Relaxed structures from a DFT study of these cases:
- an inhibitor layer of 3-hexyne (bound by hexyne + H* → C6H11*) on amorphous Ta2O5 with 4.7 OH per nm²
- a full inhibitor layer of 3-hexyne (bound by hexyne + H* → C6H11*) on amorphous Ta2O5 with 4.7 OH per nm²

They can include metastable forms and reference structures, such as a clean host or a free molecule. Learned potentials proposed many of the starting structures, and made any amorphous part.

A slab (H12O66Ta24), relaxed in r2SCAN+rVV10 with the first 49 atoms held:
102
Lattice="11.1278 0 0 -0.443 11.4116 0 0 0 32.5" pbc="T T F"
H 3.724 9.519 6
H 2.882 7.387 6.176
O 2.842 9.295 6.318
O 2.924 6.495 6.567
H 0.595 9.244 6.573
H 1.854 0.684 7.546
O 0.745 9.534 7.479
H 6.773 5.905 7.679
O 9.882 7.999 7.74
O 7.698 6.181 7.752
O 4.599 10.291 7.785
O 2.536 0.328 8.125
O 4.84 5.154 8.054
Ta 2.679 9.712 8.248
Ta 3.183 6.081 8.387
O 7.596 0.341 8.471
O 9.711 10.951 8.577
H 5.228 4.593 8.747
O 1.61 5.16 8.701
O 10.525 2.332 8.774
O 10.202 5.142 8.752
Ta 9.133 6.652 8.841
O 3.209 7.957 8.753
Ta 5.841 0.005 9.033
O 1.934 2.64 8.963
Ta 10.502 9.309 9.037
O 4.866 1.625 9.154
Ta 9.224 1.087 9.33
Ta 0.371 3.85 9.551
O 7.918 2.576 9.663
O 1.227 9.525 9.707
Ta 3.028 1.444 9.814
O 8.508 8.423 9.819
O 3.427 10.754 9.916
O -0.254 7.551 10.129
O 3.652 5.793 10.381
O 8.093 5.995 10.474
O 5.946 4.169 10.618
O 5.814 10.594 10.649
Ta 7.89 4.029 10.814
O 9.86 3.814 10.904
O 9.649 0.663 11.041
O 5.704 8.032 10.97
O 10.435 9.963 11.014
O 1.763 1.004 11.234
O 3.557 2.826 11.165
O 1.224 3.877 11.188
Ta 7.494 7.897 11.373
O 2.809 8.551 11.393
Ta 0.811 8.423 11.544
Ta 4.327 4.612 11.552
Ta 4.377 9.512 11.612
Ta -0.206 11.402 12.217
O 1.216 6.752 12.393
O 7.701 9.409 12.468
O 3.766 11.206 12.513
O -0.04 2.03 12.564
O 8.009 3.506 12.584
Ta 1.953 2.717 12.716
O 10.201 8.097 12.714
O 0.992 9.981 12.725
O 2.919 4.598 12.946
O 5.373 5.514 12.889
Ta 10.04 3.593 12.974
O 9.958 5.43 12.999
O 7.694 6.827 13.003
O 4.821 8.997 13.342
O 3.57 2.287 13.686
O 9.698 11.112 13.692
O 1.629 0.872 13.769
O 0.794 3.923 13.843
Ta 1.743 5.839 14.013
Ta 3.476 0.375 14.082
Ta 9.65 7.023 14.085
O 3.044 7.176 14.215
Ta 8.193 10.161 14.161
Ta 6.485 5.957 14.329
O 6.702 11.307 14.255
O 9.392 3.177 14.747
O 0.149 6.664 14.917
O 8.655 8.493 14.971
O 2.898 10.073 15.019
Ta 3.992 8.535 15.147
O 8.332 5.691 15.166
O 6.29 4.294 15.27
O 5.657 7.25 15.268
O 4.826 0.79 15.468
O 2.373 5.264 15.797
Ta 8.023 3.773 15.88
Ta 6.526 0.351 16.08
O 5.425 9.691 16.124
H 2.054 4.466 16.226
O 8 10.766 16.176
O 7.367 2.042 16.275
H 6.098 9.096 16.475
H 3.009 6.877 16.783
O 3.35 7.79 16.772
H 8.422 10.35 16.931
O 8.588 4.247 17.614
H 8.952 5.09 17.893
O 6.333 0.14 17.972
H 5.465 10.827 18.433

A slab (C18H42O66Ta24), relaxed in r2SCAN+rVV10 with the first 49 atoms held:
150
Lattice="11.1278 0 0 -0.443 11.4116 0 0 0 32.5" pbc="T T F"
H 3.724 9.519 6
H 2.882 7.387 6.176
O 2.842 9.295 6.318
O 2.924 6.495 6.567
H 0.595 9.244 6.573
H 1.854 0.684 7.546
O 0.745 9.534 7.479
H 6.773 5.905 7.679
O 9.882 7.999 7.74
O 7.698 6.181 7.752
O 4.599 10.291 7.785
O 2.536 0.328 8.125
O 4.84 5.154 8.054
Ta 2.679 9.712 8.248
Ta 3.183 6.081 8.387
O 7.596 0.341 8.471
O 9.711 10.951 8.577
H 5.228 4.593 8.747
O 1.61 5.16 8.701
O 10.525 2.332 8.774
O 10.202 5.142 8.752
Ta 9.133 6.652 8.841
O 3.209 7.957 8.753
Ta 5.841 0.005 9.033
O 1.934 2.64 8.963
Ta 10.502 9.309 9.037
O 4.866 1.625 9.154
Ta 9.224 1.087 9.33
Ta 0.371 3.85 9.551
O 7.918 2.576 9.663
O 1.227 9.525 9.707
Ta 3.028 1.444 9.814
O 8.508 8.423 9.819
O 3.427 10.754 9.916
O -0.254 7.551 10.129
O 3.652 5.793 10.381
O 8.093 5.995 10.474
O 5.946 4.169 10.618
O 5.814 10.594 10.649
Ta 7.89 4.029 10.814
O 9.86 3.814 10.904
O 9.649 0.663 11.041
O 5.704 8.032 10.97
O 10.435 9.963 11.014
O 1.763 1.004 11.234
O 3.557 2.826 11.165
O 1.224 3.877 11.188
Ta 7.494 7.897 11.373
O 2.809 8.551 11.393
Ta 4.322 4.617 11.558
Ta 0.811 8.401 11.561
Ta 4.369 9.525 11.597
Ta -0.194 11.394 12.209
O 1.241 6.758 12.449
O 7.701 9.409 12.477
O 3.778 11.21 12.505
O -0.046 2.014 12.562
O 8.004 3.498 12.578
Ta 1.955 2.717 12.714
O 10.218 8.099 12.74
O 1.008 9.976 12.714
O 2.917 4.604 12.947
O 5.364 5.549 12.884
Ta 10.043 3.589 12.953
O 9.92 5.435 13.003
O 7.687 6.84 13.014
O 4.824 9.005 13.341
O 3.578 2.3 13.681
O 9.742 11.072 13.703
O 1.638 0.871 13.764
O 0.758 3.933 13.777
Ta 3.483 0.383 14.078
Ta 1.729 5.807 14.083
Ta 9.646 7.015 14.098
O 7.245 0.031 14.211
Ta 8.215 10.172 14.165
Ta 6.478 5.958 14.33
O 3.021 7.145 14.379
O 9.406 3.176 14.742
O 2.931 10.07 14.949
O 0.132 6.619 14.963
O 8.645 8.49 14.972
Ta 4.048 8.534 15.122
O 6.308 4.264 15.191
O 8.32 5.706 15.186
O 5.6 7.174 15.345
O 4.839 0.782 15.47
O 2.273 4.932 15.709
Ta 8.037 3.773 15.86
O 5.6 9.702 15.945
Ta 6.565 0.347 16.011
H 0.709 9.138 15.984
H 0.34 3.38 16.25
H 4.368 3.385 16.188
O 8.069 10.819 16.16
O 7.358 2.072 16.276
C 2.347 3.851 16.517
H 6.08 9.176 16.593
C 1.261 3.098 16.75
O 3.386 8.273 16.888
H 8.407 10.365 16.941
H 10.348 1.239 17.031
C 3.721 3.589 17.046
H 10.449 8.718 16.993
C 0.333 9.131 17.009
H 1.709 1.018 17.098
H 4.281 5.678 17.248
H 0.28 10.169 17.347
C 1.218 1.863 17.604
O 8.577 4.247 17.615
H 1.244 7.263 17.6
H 3.707 2.681 17.653
C 4.289 4.763 17.842
H 9.044 5.06 17.829
O 6.485 0.092 17.913
C 10.911 1.469 17.941
C 1.241 8.307 17.927
C 2.657 8.801 17.905
H 5.32 4.562 18.146
H 1.782 2.016 18.531
H 10.398 2.286 18.453
H 4.251 9.971 18.536
H 10.876 0.59 18.59
H 3.703 4.949 18.745
C 3.212 9.708 18.717
H 6.843 9.284 18.78
H 8.089 1.88 18.934
H 0.857 8.33 18.949
C 6.832 11.348 19.004
H 5.628 2.112 19.33
C 7.215 10.117 19.378
H 9.18 8.2 19.475
H 9.981 9.769 19.491
H 3.032 0.082 19.668
C 7.587 1.242 19.668
H 1.483 10.155 19.902
C 2.545 10.412 19.851
C 9.383 9.081 20.092
C 6.321 1.949 20.157
H 8.284 1.089 20.492
C 8.08 9.747 20.537
H 6.568 2.921 20.586
H 5.809 1.356 20.917
H 9.983 8.762 20.947
H 4.29 10.346 21.137
H 8.306 10.624 21.146
H 7.533 9.054 21.187
C 3.223 10.116 21.191
H 3.128 9.059 21.447
H 2.788 10.707 21.999
